Relaxed structures: Ti4MoC5

In Ti4MoC5, one C atom in 20 (site 1 of 3) was replaced by B, N or Si. All runs used one cell of 40 atoms, in which the atoms and the lattice relaxed.

Ti4MoC5 (R-3m), relaxed in HSE06:
{"group": "R-3m", "cell": {"a": 3.037, "c": 37.449}, "sites": [["C", "3b", 0, 0, 0.5], ["C", "6c", 0, 0, 0.0999], ["C", "6c", 0, 0, 0.2997], ["Mo", "3a", 0, 0, 0], ["Ti", "6c", 0, 0, 0.1998], ["Ti", "6c", 0, 0, 0.4003]]}

Ti4MoC5 (R-3m), relaxed in HSE12s:
{"group": "R-3m", "cell": {"a": 3.031, "c": 37.365}, "sites": [["C", "3b", 0, 0, 0.5], ["C", "6c", 0, 0, 0.0999], ["C", "6c", 0, 0, 0.2997], ["Mo", "3a", 0, 0, 0], ["Ti", "6c", 0, 0, 0.1998], ["Ti", "6c", 0, 0, 0.4003]]}

B substituting for C (site 1 of 3) in Ti4MoC5 (R-3m), 1 in 20, relaxed in r2SCAN:
{"group": "R-3m", "cell": {"a": 6.123, "c": 37.737}, "sites": [["B", "3a", 0, 0, 0], ["C", "6c", 0, 0, 0.2001], ["C", "6c", 0, 0, 0.4003], ["C", "9e", 0, 0.5, 0], ["C", "18h", 0.0001, 0.5, 0.7999], ["C", "18h", 0.0005, 0.5003, 0.4004], ["Mo", "3b", 0, 0, 0.5], ["Mo", "9d", 0, 0.5, 0.5], ["Ti", "6c", 0, 0, 0.0995], ["Ti", "6c", 0, 0, 0.3004], ["Ti", "18h", 0.0012, 0.5006, 0.9003], ["Ti", "18h", 0.0046, 0.5023, 0.2996]]}

B substituting for C (site 1 of 3) in Ti4MoC5 (R-3m), 1 in 20, relaxed in PBEsol:
{"group": "R-3m", "cell": {"a": 6.076, "c": 37.464}, "sites": [["B", "3a", 0, 0, 0], ["C", "6c", 0, 0, 0.2002], ["C", "6c", 0, 0, 0.4002], ["C", "9e", 0, 0.5, 0], ["C", "18h", 0.0001, 0.5, 0.7998], ["C", "18h", 0.0004, 0.5002, 0.4003], ["Mo", "3b", 0, 0, 0.5], ["Mo", "9d", 0, 0.5, 0.5], ["Ti", "6c", 0, 0, 0.0994], ["Ti", "6c", 0, 0, 0.3004], ["Ti", "18h", 0.0012, 0.5006, 0.9003], ["Ti", "18h", 0.0051, 0.5025, 0.2996]]}

B substituting for C (site 1 of 3) in Ti4MoC5 (R-3m), 1 in 20, relaxed in r2SCAN+SOC:
{"group": "R-3m", "cell": {"a": 6.123, "c": 37.738}, "sites": [["B", "3a", 0, 0, 0], ["C", "6c", 0, 0, 0.2001], ["C", "6c", 0, 0, 0.4003], ["C", "9e", 0, 0.5, 0], ["C", "18h", 0.0001, 0.5, 0.7999], ["C", "18h", 0.0005, 0.5003, 0.4004], ["Mo", "3b", 0, 0, 0.5], ["Mo", "9d", 0, 0.5, 0.5], ["Ti", "6c", 0, 0, 0.0995], ["Ti", "6c", 0, 0, 0.3004], ["Ti", "18h", 0.0012, 0.5006, 0.9003], ["Ti", "18h", 0.0046, 0.5023, 0.2997]]}

B substituting for C (site 1 of 3) in Ti4MoC5 (R-3m), 1 in 20, relaxed in HSE06:
{"group": "R-3m", "cell": {"a": 6.086, "c": 37.52}, "sites": [["B", "3a", 0, 0, 0], ["C", "6c", 0, 0, 0.2001], ["C", "6c", 0, 0, 0.4003], ["C", "9e", 0, 0.5, 0], ["C", "18h", 0, 0.5, 0.7999], ["C", "18h", 0.0006, 0.5003, 0.4004], ["Mo", "3b", 0, 0, 0.5], ["Mo", "9d", 0, 0.5, 0.5], ["Ti", "6c", 0, 0, 0.0997], ["Ti", "6c", 0, 0, 0.3003], ["Ti", "18h", 0.0012, 0.5006, 0.9002], ["Ti", "18h", 0.0044, 0.5022, 0.2996]]}

B substituting for C (site 1 of 3) in Ti4MoC5 (R-3m), 1 in 20, relaxed in HSE12s:
{"group": "R-3m", "cell": {"a": 6.075, "c": 37.437}, "sites": [["B", "3b", 0, 0, 0.5], ["C", "6c", 0, 0, 0.0996], ["C", "6c", 0, 0, 0.2999], ["C", "9d", 0, 0.5, 0.5], ["C", "18h", 0, 0.5, 0.2999], ["C", "18h", 0.0006, 0.5003, 0.9005], ["Mo", "3a", 0, 0, 0], ["Mo", "9e", 0, 0.5, 0], ["Ti", "6c", 0, 0, 0.1997], ["Ti", "6c", 0, 0, 0.4003], ["Ti", "18h", 0.0012, 0.5006, 0.4001], ["Ti", "18h", 0.0044, 0.5022, 0.7996]]}

N substituting for C (site 1 of 3) in Ti4MoC5 (R-3m), 1 in 20, relaxed in r2SCAN:
{"group": "R-3m", "cell": {"a": 6.106, "c": 37.592}, "sites": [["C", "6c", 0, 0, 0.1003], ["C", "6c", 0, 0, 0.2997], ["C", "9d", 0, 0.5, 0.5], ["C", "18h", 0.0001, 0.5001, 0.7003], ["C", "18h", 0.0008, 0.5004, 0.1002], ["Mo", "3a", 0, 0, 0], ["Mo", "9e", 0, 0.5, 0], ["N", "3b", 0, 0, 0.5], ["Ti", "6c", 0, 0, 0.1997], ["Ti", "6c", 0, 0, 0.4006], ["Ti", "18h", 0, 0.5, 0.8003], ["Ti", "18h", 0.0002, 0.5001, 0.5995]]}

N substituting for C (site 1 of 3) in Ti4MoC5 (R-3m), 1 in 20, relaxed in PBEsol:
{"group": "R-3m", "cell": {"a": 6.06, "c": 37.327}, "sites": [["C", "6c", 0, 0, 0.1003], ["C", "6c", 0, 0, 0.2996], ["C", "9d", 0, 0.5, 0.5], ["C", "18h", 0.0001, 0.5001, 0.7004], ["C", "18h", 0.0007, 0.5003, 0.1002], ["Mo", "3a", 0, 0, 0], ["Mo", "9e", 0, 0.5, 0], ["N", "3b", 0, 0, 0.5], ["Ti", "6c", 0, 0, 0.1997], ["Ti", "6c", 0, 0, 0.4006], ["Ti", "18h", 0.0004, 0.5002, 0.5994], ["Ti", "18h", 0.0004, 0.5002, 0.1997]]}

N substituting for C (site 1 of 3) in Ti4MoC5 (R-3m), 1 in 20, relaxed in r2SCAN+SOC:
{"group": "R-3m", "cell": {"a": 6.106, "c": 37.592}, "sites": [["C", "6c", 0, 0, 0.1003], ["C", "6c", 0, 0, 0.2997], ["C", "9d", 0, 0.5, 0.5], ["C", "18h", 0.0001, 0.5001, 0.7003], ["C", "18h", 0.0008, 0.5004, 0.1002], ["Mo", "3a", 0, 0, 0], ["Mo", "9e", 0, 0.5, 0], ["N", "3b", 0, 0, 0.5], ["Ti", "6c", 0, 0, 0.1997], ["Ti", "6c", 0, 0, 0.4006], ["Ti", "18h", 0, 0.5, 0.8003], ["Ti", "18h", 0.0002, 0.5001, 0.5995]]}

N substituting for C (site 1 of 3) in Ti4MoC5 (R-3m), 1 in 20, relaxed in HSE06:
{"group": "R-3m", "cell": {"a": 6.069, "c": 37.372}, "sites": [["C", "6c", 0, 0, 0.2004], ["C", "6c", 0, 0, 0.3997], ["C", "9e", 0, 0.5, 0], ["C", "18h", 0.0001, 0.5001, 0.2003], ["C", "18h", 0.0008, 0.5004, 0.6001], ["Mo", "3b", 0, 0, 0.5], ["Mo", "9d", 0, 0.5, 0.5], ["N", "3a", 0, 0, 0], ["Ti", "6c", 0, 0, 0.0995], ["Ti", "6c", 0, 0, 0.3002], ["Ti", "18h", 0.0001, 0.5001, 0.0996], ["Ti", "18h", 0.0002, 0.5001, 0.3002]]}

N substituting for C (site 1 of 3) in Ti4MoC5 (R-3m), 1 in 20, relaxed in HSE12s:
{"group": "R-3m", "cell": {"a": 6.057, "c": 37.282}, "sites": [["C", "6c", 0, 0, 0.1003], ["C", "6c", 0, 0, 0.2996], ["C", "9d", 0, 0.5, 0.5], ["C", "18h", 0.0001, 0.5001, 0.7003], ["C", "18h", 0.0009, 0.5004, 0.1001], ["Mo", "3a", 0, 0, 0], ["Mo", "9e", 0, 0.5, 0], ["N", "3b", 0, 0, 0.5], ["Ti", "6c", 0, 0, 0.1998], ["Ti", "6c", 0, 0, 0.4004], ["Ti", "18h", 0.0001, 0.5001, 0.5997], ["Ti", "18h", 0.0002, 0.5001, 0.8002]]}

Si substituting for C (site 1 of 3) in Ti4MoC5 (R-3m), 1 in 20, relaxed in r2SCAN:
{"group": "R-3m", "cell": {"a": 6.163, "c": 38.013}, "sites": [["C", "6c", 0, 0, 0.1997], ["C", "6c", 0, 0, 0.4019], ["C", "9e", 0, 0.5, 0], ["C", "18h", 0.0003, 0.5001, 0.8002], ["C", "18h", 0.0015, 0.5007, 0.4011], ["Mo", "3b", 0, 0, 0.5], ["Mo", "9d", 0, 0.5, 0.5], ["Si", "3a", 0, 0, 0], ["Ti", "6c", 0, 0, 0.1005], ["Ti", "6c", 0, 0, 0.3003], ["Ti", "18h", 0.004, 0.502, 0.8991], ["Ti", "18h", 0.0179, 0.509, 0.2972]]}

Si substituting for C (site 1 of 3) in Ti4MoC5 (R-3m), 1 in 20, relaxed in PBEsol:
{"group": "R-3m", "cell": {"a": 6.116, "c": 37.734}, "sites": [["C", "6c", 0, 0, 0.098], ["C", "6c", 0, 0, 0.3003], ["C", "9d", 0, 0.5, 0.5], ["C", "18h", 0.0003, 0.5002, 0.3002], ["C", "18h", 0.0012, 0.5006, 0.901], ["Mo", "3a", 0, 0, 0], ["Mo", "9e", 0, 0.5, 0], ["Si", "3b", 0, 0, 0.5], ["Ti", "6c", 0, 0, 0.1997], ["Ti", "6c", 0, 0, 0.3997], ["Ti", "18h", 0.004, 0.502, 0.3991], ["Ti", "18h", 0.0187, 0.5094, 0.7971]]}

Si substituting for C (site 1 of 3) in Ti4MoC5 (R-3m), 1 in 20, relaxed in r2SCAN+SOC:
{"group": "R-3m", "cell": {"a": 6.164, "c": 38.011}, "sites": [["C", "6c", 0, 0, 0.1997], ["C", "6c", 0, 0, 0.4019], ["C", "9e", 0, 0.5, 0], ["C", "18h", 0.0003, 0.5001, 0.8002], ["C", "18h", 0.0015, 0.5007, 0.4011], ["Mo", "3b", 0, 0, 0.5], ["Mo", "9d", 0, 0.5, 0.5], ["Si", "3a", 0, 0, 0], ["Ti", "6c", 0, 0, 0.1005], ["Ti", "6c", 0, 0, 0.3003], ["Ti", "18h", 0.004, 0.502, 0.8991], ["Ti", "18h", 0.018, 0.509, 0.2972]]}

Si substituting for C (site 1 of 3) in Ti4MoC5 (R-3m), 1 in 20, relaxed in HSE06:
{"group": "R-3m", "cell": {"a": 6.125, "c": 37.803}, "sites": [["C", "6c", 0, 0, 0.1997], ["C", "6c", 0, 0, 0.402], ["C", "9e", 0, 0.5, 0], ["C", "18h", 0.0002, 0.5001, 0.8002], ["C", "18h", 0.0015, 0.5007, 0.4011], ["Mo", "3b", 0, 0, 0.5], ["Mo", "9d", 0, 0.5, 0.5], ["Si", "3a", 0, 0, 0], ["Ti", "6c", 0, 0, 0.1006], ["Ti", "6c", 0, 0, 0.3003], ["Ti", "18h", 0.0039, 0.502, 0.899], ["Ti", "18h", 0.0178, 0.5089, 0.2971]]}

Si substituting for C (site 1 of 3) in Ti4MoC5 (R-3m), 1 in 20, relaxed in HSE12s:
{"group": "R-3m", "cell": {"a": 6.113, "c": 37.721}, "sites": [["C", "6c", 0, 0, 0.1997], ["C", "6c", 0, 0, 0.402], ["C", "9e", 0, 0.5, 0], ["C", "18h", 0.0002, 0.5001, 0.8002], ["C", "18h", 0.0015, 0.5008, 0.4012], ["Mo", "3b", 0, 0, 0.5], ["Mo", "9d", 0, 0.5, 0.5], ["Si", "3a", 0, 0, 0], ["Ti", "6c", 0, 0, 0.1006], ["Ti", "6c", 0, 0, 0.3003], ["Ti", "18h", 0.0039, 0.502, 0.899], ["Ti", "18h", 0.0178, 0.5089, 0.2971]]}
